Relaxed crystal structures

Li2MgZn (F-43m), relaxed in r2SCAN:
{"group": "F-43m", "cell": {"a": 6.503}, "sites": [["Li", "4a", 0, 0, 0], ["Li", "4c", 0.25, 0.25, 0.25], ["Mg", "4b", 0.5, 0.5, 0.5], ["Zn", "4d", 0.75, 0.75, 0.75]]}

Mg (P63/mmc), relaxed in r2SCAN:
{"group": "P6_3/mmc", "cell": {"a": 3.18, "c": 5.155}, "sites": [["Mg", "2c", "1/3", "2/3", 0.25]]}

Au (Fm-3m), relaxed in PBEsol:
{"group": "Fm-3m", "cell": {"a": 4.082}, "sites": [["Au", "4a", 0, 0, 0]]}
